Relaxed structures from a DFT study of interstitial Li at the extrinsic stacking fault on (0001) in GaN (P63mc)

They can include metastable forms and reference structures, such as a clean host or a free molecule. Learned potentials proposed many of the starting structures, and made any amorphous part.

A guest at one site (Ga132LiN132, charge +1), relaxed in r2SCAN:
265
Lattice="9.551 -5.5143 0 0 11.0286 0 0 0 28.5262" pbc="T T T"
N 4.776 -2.756 1.948
N 7.961 -2.758 1.947
N 0 0.001 1.95
N 3.183 0.001 1.95
N 6.367 0 1.948
N 1.592 2.757 1.95
N 4.773 2.756 1.947
N 7.958 2.758 1.948
N 0 5.515 1.948
N 3.183 5.515 1.948
N 6.367 5.514 1.948
N 1.592 8.274 1.947
Ga 6.369 -3.676 2.577
Ga 1.592 -0.918 2.583
Ga 4.775 -0.918 2.58
Ga 7.96 -0.92 2.577
Ga 0 1.838 2.583
Ga 3.183 1.838 2.583
Ga 6.365 1.839 2.577
Ga 1.592 4.595 2.58
Ga 4.775 4.594 2.577
Ga 7.959 4.596 2.58
Ga 0.001 7.354 2.577
Ga 3.182 7.354 2.577
N 6.371 -3.676 4.534
N 1.592 -0.916 4.544
N 4.775 -0.918 4.54
N 7.961 -0.922 4.534
N 0.002 1.838 4.544
N 3.181 1.838 4.544
N 6.364 1.839 4.534
N 1.592 4.595 4.54
N 4.774 4.593 4.534
N 7.959 4.596 4.54
N 0.002 7.356 4.534
N 3.182 7.356 4.534
Ga 7.961 -2.758 5.17
Ga -0.001 0 5.172
Ga 3.184 0 5.172
Ga 6.372 0.001 5.159
Ga 9.548 0.004 5.159
Ga 1.592 2.758 5.173
Ga 4.773 2.757 5.17
Ga 7.957 2.754 5.159
Ga 3.186 5.519 5.159
Ga 6.363 5.515 5.159
Ga 1.592 8.274 5.17
Ga 4.777 8.268 5.159
N 7.965 -2.76 7.134
N 3.19 -0.003 7.142
N 6.379 -0.001 7.117
N 9.546 0.011 7.116
N 7.952 2.748 7.116
N 1.592 2.765 7.141
N 4.769 2.754 7.134
N 3.188 5.526 7.116
N 6.355 5.513 7.116
N 9.544 5.511 7.141
N 1.592 8.279 7.134
N 4.782 8.263 7.117
Ga 4.799 -0.932 7.722
Ga 1.592 4.624 7.721
Ga 7.935 4.582 7.722
Ga 1.592 -0.915 7.768
Ga 7.967 -0.919 7.756
Ga 0.003 1.837 7.768
Ga 3.18 1.837 7.768
Ga 6.362 1.832 7.756
Ga 9.547 1.846 7.756
Ga 4.767 4.595 7.756
Ga 6.372 7.346 7.756
Ga 3.187 7.36 7.756
N 4.857 -0.966 9.684
N 1.592 -0.878 9.747
N 7.985 -0.926 9.715
N 0.035 1.818 9.747
N 3.148 1.818 9.747
N 6.347 1.82 9.715
N 9.545 1.865 9.715
N 7.877 4.548 9.684
N 4.749 4.588 9.715
N 1.592 4.691 9.684
N 6.387 7.334 9.715
N 3.19 7.38 9.715
Ga 3.332 -0.085 10.293
Ga 1.592 2.93 10.293
Ga 9.402 5.429 10.293
Ga 7.971 -2.764 10.364
Ga 6.407 -0.008 10.362
Ga 9.539 0.039 10.362
Ga 7.931 2.728 10.362
Ga 4.763 2.75 10.364
Ga 6.328 5.506 10.362
Ga 3.196 5.554 10.362
Ga 4.803 8.242 10.362
Ga 1.592 8.286 10.364
Li 1.591 0.921 11.016
N 4.774 -2.754 12.311
N 7.958 -2.756 12.312
N 0.031 0.018 12.287
N 3.152 0.018 12.287
N 6.364 0 12.311
N 1.592 2.721 12.287
N 4.776 2.758 12.312
N 7.96 2.76 12.311
N 0.002 5.512 12.311
N 3.181 5.512 12.311
N 6.37 5.514 12.311
N 1.592 8.271 12.312
Ga 7.963 -4.592 12.958
Ga 3.179 -1.836 12.958
Ga 6.368 -1.838 12.965
Ga 4.771 0.922 12.958
Ga 7.959 0.919 12.967
Ga -0.001 3.671 12.958
Ga 3.184 3.671 12.958
Ga 6.367 3.676 12.965
Ga 1.592 6.434 12.965
Ga 4.775 6.434 12.967
Ga 0.004 9.193 12.958
Ga 1.592 0.919 13.148
N 7.963 -4.595 14.907
N 3.182 -1.834 14.907
N 6.367 -1.838 14.91
N 4.771 0.919 14.907
N 7.959 0.919 14.911
N 0.002 3.673 14.907
N 3.181 3.673 14.907
N 6.367 3.677 14.91
N 1.592 6.433 14.91
N 4.775 6.434 14.911
N 0.002 9.195 14.907
N 1.592 0.919 15.012
Ga 6.366 -3.676 15.561
Ga 9.526 -3.662 15.598
Ga 4.776 -0.919 15.563
Ga 7.958 -0.918 15.561
Ga 6.368 1.839 15.561
Ga 3.208 1.852 15.598
Ga 1.592 4.596 15.563
Ga 4.776 4.596 15.561
Ga 7.958 4.595 15.563
Ga 0 7.352 15.561
Ga 3.184 7.352 15.561
Ga 1.592 10.082 15.598
N 6.367 -3.676 17.507
N 9.545 -3.673 17.53
N 4.774 -0.918 17.508
N 7.959 -0.919 17.507
N 3.189 1.841 17.53
N 6.367 1.839 17.507
N 1.592 4.594 17.508
N 4.776 4.595 17.507
N 7.96 4.596 17.508
N 0 7.352 17.507
N 3.183 7.352 17.507
N 1.592 10.104 17.53
Ga 4.774 -2.757 18.16
Ga 7.952 -2.753 18.17
Ga 3.186 -0.002 18.17
Ga 6.367 0.001 18.16
Ga 9.55 0 18.16
Ga 1.591 2.761 18.17
Ga 4.782 2.761 18.17
Ga 7.96 2.757 18.16
Ga 3.184 5.514 18.16
Ga 6.367 5.515 18.16
Ga 9.548 5.513 18.17
Ga 1.592 8.263 18.17
N 4.775 -2.757 20.105
N 7.957 -2.756 20.111
N -0.001 0 20.112
N 3.184 0 20.112
N 6.367 0.001 20.105
N 1.591 2.758 20.112
N 4.777 2.759 20.111
N 7.959 2.757 20.105
N -0.001 5.514 20.105
N 3.184 5.514 20.105
N 6.367 5.515 20.105
N 1.592 8.269 20.111
Ga 9.55 -3.675 20.755
Ga 4.777 -0.92 20.754
Ga 7.958 -0.917 20.754
Ga 3.184 1.839 20.755
Ga 6.369 1.838 20.754
Ga 9.55 1.837 20.754
Ga 1.592 4.597 20.754
Ga 4.776 4.597 20.754
Ga 7.958 4.595 20.754
Ga 3.184 7.351 20.754
Ga 6.365 7.352 20.754
Ga 1.592 10.108 20.755
N 6.367 -3.676 22.701
N 1.592 -0.919 22.701
N 4.776 -0.919 22.7
N 7.959 -0.918 22.701
N -0.001 1.839 22.701
N 3.184 1.839 22.701
N 6.368 1.838 22.701
N 1.592 4.596 22.7
N 4.775 4.596 22.701
N 7.958 4.595 22.7
N -0.001 7.352 22.701
N 3.184 7.352 22.701
Ga 4.775 -2.757 23.343
Ga 7.958 -2.757 23.343
Ga -0.001 0 23.343
Ga 3.184 0 23.343
Ga 6.367 0 23.343
Ga 1.592 2.758 23.343
Ga 4.776 2.758 23.343
Ga 7.959 2.757 23.343
Ga 0 5.515 23.343
Ga 3.183 5.515 23.343
Ga 6.367 5.515 23.343
Ga 1.592 8.271 23.343
N 4.775 -2.757 25.293
N 7.959 -2.757 25.292
N 0 0 25.292
N 3.183 0 25.292
N 6.367 0 25.293
N 1.591 2.758 25.292
N 4.775 2.757 25.292
N 7.959 2.758 25.293
N 0 5.515 25.293
N 3.183 5.515 25.293
N 6.367 5.515 25.293
N 1.591 8.272 25.292
Ga 6.367 -3.676 25.931
Ga 1.592 -0.919 25.931
Ga 4.775 -0.919 25.931
Ga 7.959 -0.919 25.931
Ga 0 1.838 25.931
Ga 3.183 1.838 25.931
Ga 6.367 1.838 25.931
Ga 1.592 4.595 25.931
Ga 4.775 4.596 25.931
Ga 7.959 4.596 25.931
Ga 0 7.353 25.931
Ga 3.183 7.353 25.931
N 6.367 -3.676 27.884
N 1.592 -0.918 27.883
N 4.775 -0.918 27.884
N 7.959 -0.919 27.884
N 0 1.838 27.883
N 3.183 1.838 27.883
N 6.367 1.838 27.884
N 1.592 4.595 27.884
N 4.775 4.596 27.884
N 7.959 4.596 27.884
N 0 7.353 27.884
N 3.183 7.353 27.884
Ga 4.775 -2.756 28.518
Ga 7.96 -2.757 28.518
Ga 0 0.001 28.52
Ga 3.183 0.001 28.52
Ga 6.367 0 28.518
Ga 1.592 2.757 28.52
Ga 4.774 2.757 28.518
Ga 7.959 2.758 28.518
Ga 0 5.515 28.518
Ga 3.183 5.515 28.518
Ga 6.367 5.514 28.518
Ga 1.592 8.273 28.518

A guest at one site (Ga132LiN132, charge +1), relaxed in r2SCAN:
265
Lattice="9.551 -5.5143 0 0 11.0286 0 0 0 28.5262" pbc="T T T"
Ga 4.776 -2.757 0.002
Ga 7.96 -2.757 0.001
Ga 0.001 0 0.001
Ga 3.185 0 0.001
Ga 6.368 0 0.002
Ga 1.593 2.758 0.001
Ga 4.776 2.757 0.002
Ga 7.959 2.757 0.001
Ga 0.001 5.514 0.002
Ga 3.184 5.514 0.002
Ga 6.367 5.514 0.001
Ga 1.593 8.271 0.001
N 0 0 1.95
N 4.776 -2.757 1.951
N 7.959 -2.757 1.95
N 3.184 0 1.95
N 6.368 0 1.95
N 1.592 2.757 1.95
N 4.776 2.757 1.951
N 7.959 2.756 1.95
N 0 5.514 1.951
N 3.184 5.514 1.95
N 6.367 5.514 1.95
N 1.592 8.271 1.95
Ga 6.368 -3.677 2.589
Ga 1.592 -0.919 2.588
Ga 4.776 -0.919 2.589
Ga 7.959 -0.919 2.59
Ga 0 1.838 2.588
Ga 3.184 1.838 2.589
Ga 6.368 1.838 2.589
Ga 1.592 4.595 2.59
Ga 4.776 4.595 2.589
Ga 7.959 4.595 2.588
Ga 0 7.352 2.589
Ga 3.184 7.352 2.589
N 6.367 -3.677 4.541
N 1.592 -0.92 4.54
N 4.776 -0.92 4.541
N 7.959 -0.919 4.541
N 0 1.838 4.54
N 3.184 1.838 4.541
N 6.367 1.837 4.541
N 1.592 4.595 4.541
N 4.775 4.594 4.541
N 7.959 4.595 4.54
N 0 7.352 4.541
N 3.184 7.352 4.541
Ga 4.775 -2.758 5.177
Ga 7.959 -2.757 5.176
Ga 0 -0.001 5.175
Ga 3.184 -0.001 5.176
Ga 6.367 -0.001 5.177
Ga 1.591 2.757 5.176
Ga 4.775 2.757 5.177
Ga 7.959 2.757 5.176
Ga 0 5.514 5.177
Ga 3.184 5.514 5.177
Ga 6.367 5.513 5.176
Ga 1.592 8.271 5.176
N 4.775 -2.758 7.133
N 7.959 -2.757 7.13
N 0 -0.001 7.13
N 3.183 -0.001 7.13
N 6.367 -0.001 7.132
N 1.591 2.757 7.13
N 4.775 2.757 7.133
N 7.958 2.757 7.13
N 0 5.514 7.133
N 3.183 5.514 7.132
N 6.367 5.513 7.13
N 1.592 8.271 7.13
Ga 6.369 -3.678 7.76
Ga 1.592 -0.92 7.762
Ga 4.775 -0.919 7.764
Ga 7.959 -0.92 7.764
Ga 0 1.838 7.762
Ga 3.182 1.837 7.76
Ga 6.368 1.837 7.764
Ga 1.592 4.594 7.764
Ga 4.775 4.595 7.764
Ga 7.959 4.595 7.762
Ga 0 7.354 7.76
Ga 3.183 7.352 7.764
N 6.371 -3.679 9.717
N 1.591 -0.919 9.72
N 4.775 -0.919 9.723
N 7.959 -0.92 9.723
N 0 1.837 9.72
N 3.18 1.836 9.717
N 6.368 1.838 9.723
N 1.592 4.594 9.723
N 4.776 4.595 9.723
N 7.959 4.595 9.72
N 0 7.356 9.717
N 3.183 7.352 9.723
Ga 4.781 -2.761 10.341
Ga 7.96 -2.76 10.348
Ga 0 0 10.347
Ga 3.181 0 10.348
Ga 1.591 2.755 10.348
Ga 4.77 2.754 10.341
Ga 7.96 2.759 10.348
Ga 0 5.52 10.341
Ga 6.369 5.514 10.348
Ga 1.59 8.273 10.348
Ga 6.367 0 10.352
Ga 3.183 5.514 10.352
N 4.792 -2.767 12.301
N 7.965 -2.761 12.315
N 0 0 12.309
N 3.178 -0.003 12.315
N 6.367 0 12.316
N 4.759 2.748 12.301
N 1.586 2.754 12.315
N 7.959 2.764 12.315
N 0 5.534 12.301
N 3.183 5.514 12.316
N 6.373 5.511 12.315
N 1.591 8.278 12.315
Ga 7.966 -4.599 12.949
Ga 3.205 -1.85 12.909
Ga 6.375 -1.84 12.945
Ga 1.585 0.915 12.949
Ga 4.77 0.913 12.945
Ga 7.956 0.927 12.945
Ga 0 3.701 12.909
Ga 3.176 3.675 12.945
Ga 6.346 3.664 12.909
Ga 1.594 6.441 12.945
Ga 4.78 6.428 12.945
Ga 0 9.198 12.949
N 7.995 -4.616 14.931
N 3.265 -1.885 14.872
N 6.393 -1.847 14.906
N 1.556 0.899 14.931
N 4.755 0.902 14.906
N 7.954 0.946 14.906
N 6.286 3.629 14.872
N 3.158 3.667 14.906
N 0 3.77 14.872
N 4.796 6.416 14.906
N 1.596 6.46 14.906
N 0 9.232 14.931
Ga 1.741 -1.005 15.485
Ga 0 2.011 15.486
Ga 7.81 4.509 15.485
Ga 6.381 -3.684 15.557
Ga 4.815 -0.928 15.553
Ga 7.947 -0.88 15.553
Ga 3.17 1.83 15.557
Ga 6.34 1.808 15.553
Ga 1.604 4.634 15.553
Ga 4.736 4.587 15.553
Ga 3.211 7.323 15.553
Ga 0 7.369 15.557
Li 0 0 16.201
N 6.369 -3.677 17.505
N 1.561 -0.9 17.476
N 4.773 -0.92 17.502
N 7.962 -0.92 17.502
N 0 1.802 17.476
N 3.182 1.838 17.505
N 6.368 1.842 17.502
N 1.589 4.594 17.502
N 4.779 4.594 17.502
N 7.991 4.614 17.476
N 0 7.355 17.505
N 3.184 7.356 17.502
Ga 4.778 -2.758 18.157
Ga 7.961 -2.76 18.15
Ga 3.18 0.001 18.15
Ga 6.368 0.001 18.159
Ga 1.59 2.754 18.15
Ga 4.774 2.756 18.157
Ga 7.962 2.761 18.15
Ga 0 5.517 18.157
Ga 3.184 5.515 18.159
Ga 6.372 5.515 18.15
Ga 1.59 8.276 18.15
Ga 0 0.001 18.337
N 4.778 -2.758 20.101
N 7.965 -2.759 20.097
N 3.18 -0.002 20.097
N 6.368 0.001 20.1
N 1.588 2.755 20.097
N 4.774 2.757 20.101
N 7.96 2.763 20.097
N 0.001 5.517 20.101
N 3.184 5.515 20.1
N 6.373 5.512 20.097
N 1.593 8.278 20.097
N 0.001 0.001 20.2
Ga 6.369 -3.676 20.751
Ga 1.617 -0.932 20.788
Ga 4.778 -0.919 20.75
Ga 7.96 -0.917 20.75
Ga 3.183 1.838 20.751
Ga 6.367 1.838 20.75
Ga 0.001 1.866 20.788
Ga 1.593 4.597 20.75
Ga 4.775 4.595 20.75
Ga 7.936 4.582 20.788
Ga 0.001 7.355 20.751
Ga 3.186 7.352 20.75
N 6.369 -3.676 22.695
N 1.597 -0.921 22.718
N 4.776 -0.918 22.694
N 7.96 -0.919 22.694
N 0.001 1.844 22.717
N 3.184 1.838 22.695
N 6.369 1.839 22.694
N 1.593 4.595 22.694
N 4.777 4.596 22.694
N 7.956 4.593 22.718
N 0.001 7.354 22.695
N 3.184 7.353 22.694
Ga 4.776 -2.756 23.344
Ga 6.368 0 23.344
Ga 4.777 2.758 23.344
Ga 0.001 5.514 23.344
Ga 3.185 5.515 23.344
Ga 7.955 -2.753 23.354
Ga 0.001 0 23.355
Ga 3.19 0.003 23.354
Ga 1.598 2.761 23.354
Ga 7.959 2.752 23.354
Ga 6.363 5.517 23.354
Ga 1.594 8.266 23.354
N 4.776 -2.757 25.289
N 7.958 -2.756 25.296
N 0.001 0 25.297
N 3.186 0.001 25.296
N 6.368 0 25.289
N 1.595 2.758 25.296
N 4.777 2.757 25.289
N 7.96 2.755 25.296
N 0.001 5.514 25.289
N 3.185 5.514 25.289
N 6.367 5.515 25.296
N 1.593 8.27 25.296
Ga 6.367 -3.675 25.94
Ga 1.594 -0.92 25.94
Ga 4.778 -0.92 25.938
Ga 7.96 -0.917 25.938
Ga 0.001 1.839 25.94
Ga 3.186 1.839 25.94
Ga 6.367 1.837 25.938
Ga 1.593 4.597 25.938
Ga 4.775 4.595 25.938
Ga 7.959 4.595 25.94
Ga 0.001 7.351 25.94
Ga 3.186 7.352 25.938
N 6.368 -3.676 27.886
N 1.593 -0.919 27.886
N 4.777 -0.92 27.885
N 7.96 -0.918 27.885
N 0.001 1.838 27.886
N 3.185 1.838 27.886
N 6.367 1.838 27.885
N 1.592 4.596 27.885
N 4.776 4.595 27.885
N 7.959 4.595 27.886
N 0.001 7.352 27.886
N 3.185 7.352 27.885

A guest at one site (Ga132LiN132, charge +1), relaxed in r2SCAN:
265
Lattice="9.551 -5.5143 0 0 11.0286 0 0 0 28.5262" pbc="T T T"
N 4.774 -2.755 1.947
N 6.365 0 1.947
N 7.959 2.759 1.947
N 0 5.513 1.947
N 3.182 5.513 1.947
N 6.369 5.515 1.947
N 7.959 -2.757 1.951
N 0 0.001 1.954
N 3.182 0.001 1.954
N 1.591 2.757 1.954
N 4.775 2.757 1.951
N 1.591 8.272 1.951
Ga 9.55 -3.675 2.582
Ga 1.591 -0.919 2.582
Ga 4.775 -0.919 2.581
Ga 7.958 -0.916 2.575
Ga 3.184 1.839 2.582
Ga 6.37 1.838 2.575
Ga 9.549 1.836 2.575
Ga 1.591 4.596 2.581
Ga 4.776 4.599 2.575
Ga 7.959 4.596 2.581
Ga 3.185 7.351 2.575
Ga 6.364 7.352 2.575
N 9.547 -3.674 4.549
N 4.773 -0.918 4.543
N 7.955 -0.912 4.533
N 3.187 1.841 4.549
N 6.374 1.838 4.533
N 9.547 1.832 4.533
N 1.591 4.593 4.543
N 4.779 4.602 4.533
N 7.961 4.597 4.543
N 3.187 7.347 4.533
N 6.36 7.353 4.533
N 1.591 10.105 4.549
Ga 7.942 -2.747 5.146
Ga 4.792 2.767 5.146
Ga 1.591 8.253 5.146
Ga 9.55 -5.514 5.17
Ga 3.184 0 5.17
Ga 6.365 0.004 5.17
Ga 9.548 -0.003 5.17
Ga 1.591 2.758 5.17
Ga 7.963 2.757 5.17
Ga 3.185 5.511 5.17
Ga 6.369 5.518 5.17
Ga 4.771 8.272 5.17
N 7.913 -2.73 7.107
N 0.013 0.008 7.146
N 3.169 0.008 7.146
N 6.358 0.009 7.129
N 9.548 -0.012 7.129
N 1.591 2.742 7.146
N 4.821 2.784 7.107
N 7.97 2.761 7.129
N 3.186 5.503 7.129
N 6.376 5.523 7.129
N 1.591 8.219 7.107
N 4.763 8.276 7.129
Ga 9.468 -3.628 7.697
Ga 3.266 1.886 7.697
Ga 1.591 10.014 7.697
Ga 4.774 -0.918 7.773
Ga 7.947 -0.902 7.771
Ga 6.387 1.841 7.771
Ga 9.542 1.82 7.771
Ga 1.591 4.595 7.773
Ga 4.787 4.612 7.771
Ga 7.959 4.596 7.773
Ga 3.191 7.334 7.771
Ga 6.347 7.355 7.771
Li 1.591 0.92 8.983
N 6.377 -3.683 9.722
N 1.591 -0.885 9.705
N 4.798 -0.932 9.727
N 7.97 -0.924 9.722
N 0.029 1.822 9.705
N 3.154 1.822 9.705
N 6.357 1.832 9.722
N 9.55 1.851 9.722
N 1.591 4.622 9.727
N 4.764 4.59 9.722
N 7.936 4.583 9.727
N 3.184 7.365 9.722
Ga 7.968 -2.762 10.368
Ga 3.25 -0.038 10.425
Ga 6.383 -0.004 10.375
Ga 9.547 0.016 10.375
Ga 7.947 2.746 10.375
Ga 1.591 2.835 10.425
Ga 4.766 2.752 10.368
Ga 3.187 5.531 10.375
Ga 6.351 5.51 10.375
Ga 9.484 5.476 10.425
Ga 1.591 8.282 10.368
Ga 4.787 8.261 10.375
N 4.777 -2.759 12.322
N 7.965 -2.76 12.315
N 3.189 -0.003 12.342
N 6.37 -0.001 12.322
N 1.591 2.764 12.342
N 4.769 2.754 12.315
N 7.956 2.756 12.322
N -0.001 5.518 12.322
N 3.184 5.518 12.322
N 6.364 5.514 12.322
N 9.545 5.511 12.342
N 1.591 8.279 12.315
Ga 6.369 -1.839 12.971
Ga 9.543 -1.83 12.984
Ga 1.591 0.919 12.98
Ga 4.786 0.922 12.984
Ga 7.959 0.919 12.978
Ga 3.191 3.684 12.984
Ga 6.364 3.675 12.971
Ga 9.548 3.666 12.984
Ga 1.591 6.437 12.971
Ga 4.775 6.434 12.978
Ga 7.948 6.437 12.984
Ga 3.186 9.18 12.984
N 7.957 -4.594 14.924
N 6.368 -1.838 14.917
N 9.549 -1.837 14.924
N 1.591 0.919 14.92
N 4.777 0.92 14.924
N 7.959 0.919 14.921
N 3.185 3.678 14.924
N 6.366 3.676 14.917
N 1.591 6.435 14.917
N 4.775 6.434 14.921
N -0.001 9.189 14.924
N 3.183 9.189 14.924
Ga 6.365 -3.675 15.573
Ga 9.55 -3.675 15.572
Ga 1.591 -0.919 15.572
Ga 4.777 -0.92 15.571
Ga 7.957 -0.918 15.573
Ga 3.184 1.839 15.572
Ga 6.369 1.84 15.573
Ga 1.591 4.597 15.571
Ga 4.777 4.596 15.573
Ga 7.957 4.595 15.571
Ga 0 7.351 15.573
Ga 3.183 7.351 15.573
N 6.366 -3.675 17.517
N 1.591 -0.919 17.517
N 4.775 -0.919 17.516
N 7.958 -0.919 17.517
N -0.001 1.838 17.517
N 3.183 1.838 17.517
N 6.367 1.839 17.517
N 1.591 4.596 17.516
N 4.776 4.596 17.517
N 7.958 4.595 17.516
N 0 7.352 17.517
N 3.183 7.352 17.517
Ga 4.775 -2.757 18.166
Ga 7.958 -2.757 18.166
Ga -0.001 0 18.165
Ga 3.183 0 18.165
Ga 6.367 0.001 18.166
Ga 1.591 2.758 18.165
Ga 4.775 2.758 18.166
Ga 7.959 2.758 18.166
Ga -0.001 5.514 18.166
Ga 3.183 5.514 18.166
Ga 6.367 5.515 18.166
Ga 1.591 8.272 18.166
N 4.775 -2.757 20.112
N 7.959 -2.757 20.112
N -0.001 0 20.111
N 3.183 0 20.111
N 6.367 0 20.112
N 1.591 2.758 20.111
N 4.775 2.757 20.112
N 7.959 2.758 20.112
N -0.001 5.514 20.112
N 3.183 5.514 20.112
N 6.367 5.515 20.112
N 1.591 8.272 20.112
Ga 6.367 -3.676 20.755
Ga 1.591 -0.919 20.754
Ga 4.775 -0.919 20.755
Ga 7.959 -0.919 20.755
Ga 0 1.838 20.754
Ga 3.183 1.838 20.754
Ga 6.367 1.839 20.755
Ga 1.591 4.595 20.755
Ga 4.775 4.596 20.755
Ga 7.959 4.596 20.755
Ga 0 7.353 20.755
Ga 3.183 7.353 20.755
N 6.367 -3.676 22.704
N 1.591 -0.919 22.703
N 4.775 -0.919 22.704
N 7.959 -0.919 22.704
N 0 1.838 22.703
N 3.183 1.838 22.703
N 6.367 1.839 22.704
N 1.591 4.595 22.704
N 4.775 4.596 22.704
N 7.959 4.596 22.704
N 0 7.353 22.704
N 3.183 7.353 22.704
Ga 4.775 -2.757 23.343
Ga 7.959 -2.757 23.343
Ga 0 0 23.343
Ga 3.183 0 23.343
Ga 6.367 0 23.343
Ga 1.591 2.757 23.343
Ga 4.775 2.757 23.343
Ga 7.959 2.758 23.343
Ga -0.001 5.515 23.343
Ga 3.183 5.515 23.343
Ga 6.367 5.515 23.343
Ga 1.591 8.272 23.343
N 4.775 -2.757 25.295
N 7.959 -2.757 25.295
N 0 0.001 25.295
N 3.183 0.001 25.295
N 6.367 0 25.295
N 1.591 2.757 25.295
N 4.775 2.757 25.295
N 7.959 2.758 25.295
N 0 5.515 25.295
N 3.183 5.515 25.295
N 6.367 5.515 25.295
N 1.591 8.272 25.295
Ga 6.367 -3.676 25.93
Ga 1.591 -0.918 25.932
Ga 4.774 -0.918 25.93
Ga 7.959 -0.919 25.93
Ga 0 1.838 25.932
Ga 3.183 1.838 25.932
Ga 6.367 1.839 25.93
Ga 1.591 4.595 25.93
Ga 4.775 4.595 25.93
Ga 7.959 4.596 25.93
Ga 0 7.353 25.93
Ga 3.183 7.353 25.93
N 6.367 -3.675 27.885
N 1.591 -0.918 27.887
N 4.774 -0.918 27.885
N 7.958 -0.919 27.885
N 0 1.838 27.887
N 3.183 1.838 27.887
N 6.367 1.839 27.885
N 1.591 4.594 27.885
N 4.775 4.595 27.885
N 7.96 4.596 27.885
N 0 7.353 27.885
N 3.183 7.353 27.885
Ga 4.775 -2.756 28.516
Ga 7.959 -2.757 28.519
Ga 0 0.001 28.52
Ga 3.183 0.001 28.52
Ga 6.366 0 28.516
Ga 1.591 2.757 28.52
Ga 4.775 2.757 28.519
Ga 7.959 2.758 28.516
Ga 0 5.514 28.516
Ga 3.183 5.514 28.516
Ga 6.368 5.515 28.516
Ga 1.591 8.272 28.519
